Relaxed structures: P63/mmc Mg(0001) on Pnma SrZrO3(010)

15 cells of Mg(0001) on 4 of SrZrO3(010), with [25-70] along [001]; the film is strained by +4.5% and +0.5% in the plane and −1.2% along its normal. The learned potential PET-MAD placed the film on the substrate, for up to three pairs of terminations. DFT then relaxed up to 6 Å on each side of the interface, with the rest of the substrate held and the rest of the film rigid, and the same atoms of each slab alone.

The interface (Mg75O120Sr40Zr40), relaxed in r2SCAN+rVV10:
275
Lattice="11.5639 0 0 0 11.6516 0 0 0 44.8" pbc="T T F"
O 3.272 2.736 6.682
O 9.054 2.736 6.682
O 5.402 5.648 6.681
O 11.184 5.648 6.681
O 3.272 8.562 6.682
O 9.054 8.562 6.682
O 5.402 11.474 6.681
O 11.184 11.474 6.681
Sr 3.007 0.238 6.826
Sr 8.789 0.238 6.826
Sr 5.671 3.154 6.83
Sr 11.453 3.154 6.83
Sr 3.007 6.064 6.826
Sr 8.789 6.064 6.826
Sr 5.671 8.98 6.83
Sr 11.453 8.98 6.83
O 1.163 1.737 8.428
O 6.945 1.737 8.428
O 1.73 4.651 8.427
O 7.512 4.651 8.427
O 1.163 7.563 8.428
O 6.945 7.563 8.428
O 1.73 10.476 8.427
O 7.512 10.476 8.427
Zr 0.014 0.02 8.682
Zr 5.796 0.02 8.682
Zr 2.879 2.931 8.682
Zr 8.661 2.931 8.682
Zr 0.014 5.846 8.682
Zr 5.796 5.846 8.682
Zr 2.879 8.757 8.682
Zr 8.661 8.757 8.682
O 4.058 1.171 8.983
O 9.84 1.171 8.983
O 4.616 4.085 8.984
O 10.398 4.085 8.984
O 4.058 6.997 8.983
O 9.84 6.997 8.983
O 4.616 9.91 8.984
O 10.398 9.91 8.984
O 0.414 0.118 10.778
O 6.196 0.118 10.778
Sr 5.761 2.729 10.793
Sr 11.543 2.729 10.793
O 2.478 3.032 10.779
O 8.26 3.032 10.779
Sr 2.914 5.641 10.792
Sr 8.696 5.641 10.792
O 0.414 5.944 10.778
O 6.196 5.944 10.778
Sr 5.761 8.555 10.793
Sr 11.543 8.555 10.793
O 2.478 8.858 10.779
O 8.26 8.858 10.779
Sr 2.914 11.466 10.792
Sr 8.696 11.466 10.792
O 4.118 1.238 12.504
O 9.9 1.238 12.504
O 4.555 4.151 12.504
O 10.336 4.151 12.504
O 4.118 7.064 12.504
O 9.9 7.064 12.504
O 4.555 9.977 12.504
O 10.336 9.977 12.504
Zr 0 0 12.817
Zr 5.782 0 12.817
Zr 2.891 2.913 12.817
Zr 8.673 2.913 12.817
Zr 0 5.826 12.817
Zr 5.782 5.826 12.817
Zr 2.891 8.739 12.817
Zr 8.673 8.739 12.817
O 1.227 1.675 13.13
O 7.009 1.675 13.13
O 1.664 4.588 13.13
O 7.446 4.588 13.13
O 1.227 7.5 13.13
O 7.009 7.5 13.13
O 1.664 10.413 13.13
O 7.446 10.413 13.13
Sr 2.855 0.178 14.867
Sr 8.637 0.178 14.867
O 3.312 2.806 14.867
O 9.093 2.806 14.867
Sr 0.036 3.091 14.867
Sr 5.818 3.091 14.867
O 5.361 5.718 14.867
O 11.143 5.718 14.867
Sr 2.855 6.004 14.867
Sr 8.637 6.004 14.867
O 3.312 8.631 14.867
O 9.093 8.631 14.867
Sr 0.036 8.917 14.867
Sr 5.818 8.917 14.867
O 5.361 11.544 14.867
O 11.143 11.544 14.867
O 1.227 1.675 16.605
O 7.009 1.675 16.605
O 1.664 4.588 16.605
O 7.446 4.588 16.605
O 1.227 7.5 16.605
O 7.009 7.5 16.605
O 1.664 10.413 16.605
O 7.446 10.413 16.605
Zr 0 0 16.918
Zr 5.782 0 16.918
Zr 2.891 2.913 16.918
Zr 8.673 2.913 16.918
Zr 0 5.826 16.918
Zr 5.782 5.826 16.918
Zr 2.891 8.739 16.918
Zr 8.673 8.739 16.918
O 4.118 1.238 17.231
O 9.9 1.238 17.231
O 4.555 4.151 17.231
O 10.336 4.151 17.231
O 4.118 7.064 17.231
O 9.9 7.064 17.231
O 4.555 9.977 17.231
O 10.336 9.977 17.231
O 0.42 0.107 18.969
O 6.202 0.107 18.969
Sr 5.746 2.735 18.969
Sr 11.528 2.735 18.969
O 2.47 3.02 18.969
O 8.252 3.02 18.969
Sr 2.927 5.648 18.969
Sr 8.709 5.648 18.969
O 0.42 5.933 18.969
O 6.202 5.933 18.969
Sr 5.746 8.561 18.969
Sr 11.528 8.561 18.969
O 2.47 8.846 18.969
O 8.252 8.846 18.969
Sr 2.927 11.474 18.969
Sr 8.709 11.474 18.969
O 9.929 1.259 20.621
O 4.121 1.253 20.733
O 4.535 4.158 20.651
O 4.141 7.08 20.718
O 9.91 7.077 20.671
O 4.533 10 20.665
O 10.307 9.999 20.728
O 10.321 4.166 20.756
Zr 11.56 0.015 21.004
Zr 2.887 2.924 21.015
Zr 8.678 2.884 21.006
Zr 5.786 5.795 21.016
Zr 11.562 5.837 21.007
Zr 2.884 8.743 20.986
Zr 8.662 8.71 21.015
Zr 5.777 11.633 21.005
O 7.024 1.629 21.293
O 1.642 4.57 21.325
O 1.244 7.512 21.268
O 7.024 7.458 21.339
O 1.638 10.413 21.308
O 7.398 10.362 21.34
O 1.251 1.673 21.351
O 7.431 4.545 21.353
Sr 2.845 0.163 23.026
O 9.087 2.651 23.038
Sr 2.797 6.023 23.029
O 3.32 8.706 23.033
Sr 0.026 8.909 23.027
Sr 5.787 8.866 23.045
Sr 8.622 0.096 23.064
O 3.381 2.916 23.124
Sr 5.869 2.981 23.05
Sr 0.002 3.113 23.116
O 5.279 5.621 23.055
Sr 8.685 5.915 23.132
O 11.244 5.894 23.051
O 9.142 8.613 23.078
O 5.307 11.573 23.087
O 11.091 11.645 23.06
O 1.407 1.607 24.59
O 7.228 4.388 24.624
O 7.101 7.345 24.6
O 1.261 7.449 24.633
O 7.259 10.224 24.559
O 1.523 10.34 24.579
O 7.201 1.45 24.692
O 10.139 4.383 24.881
Zr 0.032 0.101 25.031
Zr 8.676 2.959 25.041
O 1.721 4.645 24.959
Zr 5.787 5.866 25.007
Zr 2.795 8.795 24.995
Zr 8.624 8.8 25.049
Zr 2.927 2.872 25.107
Zr 11.483 5.927 25.119
Zr 5.825 11.615 25.073
O 3.993 6.96 25.181
O 10.135 10.233 25.363
O 4.268 1.316 25.482
O 4.462 9.941 25.484
O 10.223 1.581 25.554
O 9.937 7.217 25.555
O 4.416 4.313 25.802
Mg 2.935 5.708 26.373
Mg 10.584 1.987 27.546
Mg 4.363 9.446 27.514
Mg 10.2 10.35 27.46
Mg 4.306 0.978 27.611
Mg 9.629 7.248 27.617
Mg 5.228 3.902 27.651
Mg 7.449 1.313 27.987
Mg 1.35 8.048 28.04
Mg 1.547 11.23 28.037
Mg 8.4 4.361 28.086
Mg 6.447 6.846 28.113
Mg 7.317 9.8 28.059
Mg 1.98 2.711 28.262
Mg 0.17 5.082 28.259
Mg 4.33 7.363 30.316
Mg 10.654 8.877 30.31
Mg 11.359 0.36 30.447
Mg 3.531 4.278 30.426
Mg 5.245 10.519 30.387
Mg 5.85 2.008 30.461
Mg 8.991 2.653 30.54
Mg 9.721 5.799 30.515
Mg 8.34 11.254 30.508
Mg 2.866 1.047 30.576
Mg 6.613 5.018 30.573
Mg 7.527 8.128 30.624
Mg 2.149 9.625 30.597
Mg 0.459 3.409 30.683
Mg 1.312 6.537 30.678
Mg 4.619 0.555 33.096
Mg 7.703 1.332 33.096
Mg 10.787 2.109 33.096
Mg 2.307 2.885 33.096
Mg 5.39 3.662 33.096
Mg 8.474 4.439 33.096
Mg 11.558 5.216 33.096
Mg 3.078 5.992 33.096
Mg 6.161 6.769 33.096
Mg 9.245 7.546 33.096
Mg 0.765 8.323 33.096
Mg 3.849 9.1 33.096
Mg 6.932 9.876 33.096
Mg 10.016 10.653 33.096
Mg 1.536 11.43 33.096
Mg 11.332 0.342 35.66
Mg 2.852 1.119 35.66
Mg 5.935 1.895 35.66
Mg 9.019 2.672 35.66
Mg 0.539 3.449 35.66
Mg 3.622 4.226 35.66
Mg 6.706 5.002 35.66
Mg 9.79 5.779 35.66
Mg 1.31 6.556 35.66
Mg 4.393 7.333 35.66
Mg 7.477 8.11 35.66
Mg 10.561 8.886 35.66
Mg 2.081 9.663 35.66
Mg 5.164 10.44 35.66
Mg 8.248 11.217 35.66
Mg 4.621 0.557 38.24
Mg 7.704 1.334 38.24
Mg 10.788 2.111 38.24
Mg 2.308 2.887 38.24
Mg 5.392 3.664 38.24
Mg 8.475 4.441 38.24
Mg 11.559 5.218 38.24
Mg 3.079 5.995 38.24
Mg 6.163 6.771 38.24
Mg 9.246 7.548 38.24
Mg 0.766 8.325 38.24
Mg 3.85 9.102 38.24
Mg 6.934 9.878 38.24
Mg 10.017 10.655 38.24
Mg 1.537 11.432 38.24

The strained slab of P63/mmc Mg(0001) alone (Mg75), relaxed in r2SCAN+rVV10:
75
Lattice="11.5639 0 0 0 11.6516 0 0 0 24" pbc="T T F"
Mg 4.592 0.543 6.861
Mg 7.677 1.319 6.86
Mg 10.763 2.097 6.859
Mg 2.283 2.872 6.859
Mg 5.367 3.651 6.859
Mg 8.451 4.427 6.857
Mg 11.534 5.203 6.86
Mg 3.053 5.979 6.859
Mg 6.138 6.759 6.858
Mg 9.22 7.534 6.859
Mg 0.739 8.31 6.86
Mg 3.823 9.086 6.862
Mg 6.906 9.866 6.861
Mg 9.99 10.641 6.859
Mg 1.509 11.416 6.859
Mg 11.314 0.336 9.438
Mg 2.832 1.111 9.439
Mg 5.918 1.89 9.439
Mg 9.001 2.667 9.438
Mg 0.521 3.444 9.439
Mg 3.606 4.219 9.438
Mg 6.69 4.996 9.437
Mg 9.773 5.772 9.437
Mg 1.295 6.55 9.438
Mg 4.378 7.326 9.44
Mg 7.46 8.104 9.439
Mg 10.543 8.88 9.438
Mg 2.062 9.657 9.44
Mg 5.147 10.434 9.439
Mg 8.231 11.212 9.438
Mg 4.592 0.538 11.999
Mg 7.676 1.315 11.999
Mg 10.76 2.091 11.999
Mg 2.279 2.868 11.999
Mg 5.363 3.645 11.999
Mg 8.447 4.422 11.999
Mg 11.53 5.199 11.999
Mg 3.05 5.975 11.999
Mg 6.134 6.752 11.999
Mg 9.218 7.529 11.999
Mg 0.738 8.306 11.999
Mg 3.821 9.082 11.999
Mg 6.905 9.859 11.999
Mg 9.989 10.636 11.999
Mg 1.508 11.413 11.999
Mg 11.304 0.325 14.563
Mg 2.824 1.101 14.563
Mg 5.908 1.878 14.563
Mg 8.992 2.655 14.563
Mg 0.511 3.432 14.563
Mg 3.595 4.208 14.563
Mg 6.679 4.985 14.563
Mg 9.763 5.762 14.563
Mg 1.282 6.539 14.563
Mg 4.366 7.316 14.563
Mg 7.45 8.092 14.563
Mg 10.533 8.869 14.563
Mg 2.053 9.646 14.563
Mg 5.137 10.423 14.563
Mg 8.221 11.2 14.563
Mg 4.593 0.54 17.143
Mg 7.677 1.317 17.143
Mg 10.761 2.094 17.143
Mg 2.281 2.87 17.143
Mg 5.364 3.647 17.143
Mg 8.448 4.424 17.143
Mg 11.532 5.201 17.143
Mg 3.052 5.977 17.143
Mg 6.135 6.754 17.143
Mg 9.219 7.531 17.143
Mg 0.739 8.308 17.143
Mg 3.823 9.085 17.143
Mg 6.906 9.861 17.143
Mg 9.99 10.638 17.143
Mg 1.51 11.415 17.143

The interface (Mg75O120Sr40Zr40), relaxed in r2SCAN+rVV10:
275
Lattice="11.5639 0 0 0 11.6516 0 0 0 46.08" pbc="T T F"
O 4.189 1.306 7.05
O 9.971 1.306 7.05
O 4.484 4.22 7.044
O 10.266 4.22 7.044
O 4.189 7.132 7.05
O 9.971 7.132 7.05
O 4.484 10.046 7.044
O 10.266 10.046 7.044
Zr 5.714 0.023 7.322
Zr 11.496 0.023 7.322
Zr 2.957 2.938 7.322
Zr 8.739 2.938 7.322
Zr 5.714 5.849 7.322
Zr 11.496 5.849 7.322
Zr 2.957 8.763 7.322
Zr 8.739 8.763 7.322
O 1.35 1.535 7.545
O 7.132 1.535 7.545
O 1.542 4.449 7.547
O 7.324 4.449 7.547
O 1.35 7.361 7.545
O 7.132 7.361 7.545
O 1.542 10.275 7.547
O 7.324 10.275 7.547
Sr 2.829 0.134 9.165
Sr 8.611 0.134 9.165
Sr 0.061 3.045 9.164
Sr 5.843 3.045 9.164
Sr 2.829 5.96 9.165
Sr 8.611 5.96 9.165
Sr 0.061 8.871 9.164
Sr 5.843 8.871 9.164
O 3.302 2.832 9.276
O 9.084 2.832 9.276
O 5.373 5.742 9.275
O 11.155 5.742 9.275
O 3.302 8.658 9.276
O 9.084 8.658 9.276
O 5.373 11.568 9.275
O 11.155 11.568 9.275
O 1.225 1.672 11.002
O 7.007 1.672 11.002
O 1.665 4.585 11.004
O 7.447 4.585 11.004
O 1.225 7.497 11.002
O 7.007 7.497 11.002
O 1.665 10.411 11.004
O 7.447 10.411 11.004
Zr 2.884 2.901 11.334
Zr 8.666 2.901 11.334
Zr 0.005 5.813 11.334
Zr 5.787 5.813 11.334
Zr 2.884 8.727 11.334
Zr 8.666 8.727 11.334
Zr 0.005 11.639 11.334
Zr 5.787 11.639 11.334
O 4.118 1.238 11.633
O 9.9 1.238 11.633
O 4.555 4.151 11.633
O 10.336 4.151 11.633
O 4.118 7.064 11.633
O 9.9 7.064 11.633
O 4.555 9.977 11.633
O 10.336 9.977 11.633
O 0.42 0.107 13.371
O 6.202 0.107 13.371
Sr 5.746 2.735 13.371
Sr 11.528 2.735 13.371
O 2.47 3.02 13.371
O 8.252 3.02 13.371
Sr 2.927 5.648 13.371
Sr 8.709 5.648 13.371
O 0.42 5.933 13.371
O 6.202 5.933 13.371
Sr 5.746 8.561 13.371
Sr 11.528 8.561 13.371
O 2.47 8.846 13.371
O 8.252 8.846 13.371
Sr 2.927 11.474 13.371
Sr 8.709 11.474 13.371
O 4.118 1.238 15.108
O 9.9 1.238 15.108
O 4.555 4.151 15.108
O 10.336 4.151 15.108
O 4.118 7.064 15.108
O 9.9 7.064 15.108
O 4.555 9.977 15.108
O 10.336 9.977 15.108
Zr 0 0 15.421
Zr 5.782 0 15.421
Zr 2.891 2.913 15.421
Zr 8.673 2.913 15.421
Zr 0 5.826 15.421
Zr 5.782 5.826 15.421
Zr 2.891 8.739 15.421
Zr 8.673 8.739 15.421
O 1.227 1.675 15.734
O 7.009 1.675 15.734
O 1.664 4.588 15.734
O 7.446 4.588 15.734
O 1.227 7.5 15.734
O 7.009 7.5 15.734
O 1.664 10.413 15.734
O 7.446 10.413 15.734
Sr 2.855 0.178 17.472
Sr 8.637 0.178 17.472
O 3.312 2.806 17.472
O 9.093 2.806 17.472
Sr 0.036 3.091 17.472
Sr 5.818 3.091 17.472
O 5.361 5.718 17.472
O 11.143 5.718 17.472
Sr 2.855 6.004 17.472
Sr 8.637 6.004 17.472
O 3.312 8.631 17.472
O 9.093 8.631 17.472
Sr 0.036 8.917 17.472
Sr 5.818 8.917 17.472
O 5.361 11.544 17.472
O 11.143 11.544 17.472
O 1.227 1.675 19.21
O 7.009 1.675 19.21
O 1.664 4.588 19.21
O 7.446 4.588 19.21
O 1.227 7.5 19.21
O 7.009 7.5 19.21
O 1.664 10.413 19.21
O 7.446 10.413 19.21
Zr 0 0 19.523
Zr 5.782 0 19.523
Zr 2.891 2.913 19.523
Zr 8.673 2.913 19.523
Zr 0 5.826 19.523
Zr 5.782 5.826 19.523
Zr 2.891 8.739 19.523
Zr 8.673 8.739 19.523
O 4.118 1.238 19.836
O 9.9 1.238 19.836
O 4.555 4.151 19.836
O 10.336 4.151 19.836
O 4.118 7.064 19.836
O 9.9 7.064 19.836
O 4.555 9.977 19.836
O 10.336 9.977 19.836
O 6.239 0.129 21.532
Sr 5.77 2.739 21.547
O 2.446 3.048 21.528
Sr 2.905 5.645 21.548
Sr 2.903 11.453 21.538
O 0.386 0.059 21.592
Sr 11.53 2.722 21.565
O 8.285 3.02 21.589
Sr 8.722 5.651 21.571
O 6.219 5.934 21.57
O 0.378 5.95 21.575
Sr 5.763 8.563 21.559
Sr 11.532 8.57 21.558
O 2.462 8.847 21.582
O 8.292 8.82 21.575
Sr 8.709 11.47 21.561
O 4.12 1.239 23.17
O 4.092 7.022 23.336
O 4.548 9.936 23.308
O 9.884 1.219 23.382
O 10.365 4.136 23.353
O 4.584 4.166 23.359
O 10.364 9.931 23.372
O 9.86 7.029 23.462
Zr 5.75 0.034 23.61
Zr 2.923 2.886 23.59
Zr 0.024 5.83 23.64
Zr 5.819 5.845 23.635
Zr 8.671 2.934 23.667
Zr 2.874 8.728 23.664
Zr 8.641 8.756 23.652
Zr 0.01 11.634 23.679
O 1.67 4.576 23.827
O 7.455 10.453 23.82
O 1.229 1.649 23.865
O 7.503 4.639 23.899
O 1.174 7.531 23.857
O 6.953 7.569 23.869
O 6.997 1.72 23.961
O 1.678 10.412 24.037
Sr 3.01 5.839 25.436
Sr 8.621 0.194 25.465
O 3.298 2.774 25.548
Sr 0.056 3.073 25.457
Sr 11.489 8.901 25.529
Sr 5.702 9.018 25.483
O 5.333 11.528 25.542
Sr 5.693 3.077 25.65
Sr 8.771 5.965 25.551
Sr 2.957 0.279 25.679
O 9.132 2.884 25.726
O 11.333 5.663 25.731
O 5.518 5.782 25.714
O 3.226 8.415 25.711
O 8.911 8.735 25.728
O 11.094 11.532 25.724
Mg 9.233 2.956 27.75
Mg 0.103 5.698 27.726
Mg 5.762 6.248 27.665
Mg 2.956 8.243 27.706
Mg 8.59 8.927 27.71
Mg 11.036 11.62 27.742
Mg 7.614 0.447 28.843
Mg 1.173 2.39 28.857
Mg 3.32 4.651 28.868
Mg 5.417 9.855 28.872
Mg 4.443 1.385 28.985
Mg 8.73 6.047 28.978
Mg 11.468 8.57 28.97
Mg 2.173 10.868 29.026
Mg 6.584 3.639 29.07
Mg 10.571 4.431 31.011
Mg 1.381 6.804 31.142
Mg 9.043 10.651 31.233
Mg 11.25 1.334 31.32
Mg 4.461 6.129 31.303
Mg 6.774 8.355 31.271
Mg 3.608 9.178 31.319
Mg 8.229 2.187 31.351
Mg 9.829 7.58 31.415
Mg 5.918 11.532 31.411
Mg 2.802 0.712 31.503
Mg 5.068 3 31.516
Mg 2.03 3.752 31.481
Mg 7.453 5.268 31.538
Mg 0.552 9.975 31.514
Mg 7.667 0.439 33.953
Mg 4.584 1.215 33.953
Mg 1.5 1.992 33.953
Mg 9.98 2.769 33.953
Mg 6.896 3.546 33.953
Mg 3.813 4.322 33.953
Mg 0.729 5.099 33.953
Mg 9.209 5.876 33.953
Mg 6.126 6.653 33.953
Mg 3.042 7.43 33.953
Mg 11.522 8.206 33.953
Mg 8.438 8.983 33.953
Mg 5.355 9.76 33.953
Mg 2.271 10.537 33.953
Mg 10.751 11.313 33.953
Mg 2.816 0.652 36.517
Mg 11.296 1.429 36.517
Mg 8.212 2.205 36.517
Mg 5.129 2.982 36.517
Mg 2.045 3.759 36.517
Mg 10.525 4.536 36.517
Mg 7.441 5.313 36.517
Mg 4.358 6.089 36.517
Mg 1.274 6.866 36.517
Mg 9.754 7.643 36.517
Mg 6.67 8.42 36.517
Mg 3.587 9.196 36.517
Mg 0.503 9.973 36.517
Mg 8.983 10.75 36.517
Mg 5.899 11.527 36.517
Mg 7.669 0.437 39.097
Mg 4.585 1.213 39.097
Mg 1.501 1.99 39.097
Mg 9.982 2.767 39.097
Mg 6.898 3.544 39.097
Mg 3.814 4.32 39.097
Mg 0.73 5.097 39.097
Mg 9.211 5.874 39.097
Mg 6.127 6.651 39.097
Mg 3.043 7.427 39.097
Mg 11.523 8.204 39.097
Mg 8.44 8.981 39.097
Mg 5.356 9.758 39.097
Mg 2.272 10.535 39.097
Mg 10.752 11.311 39.097
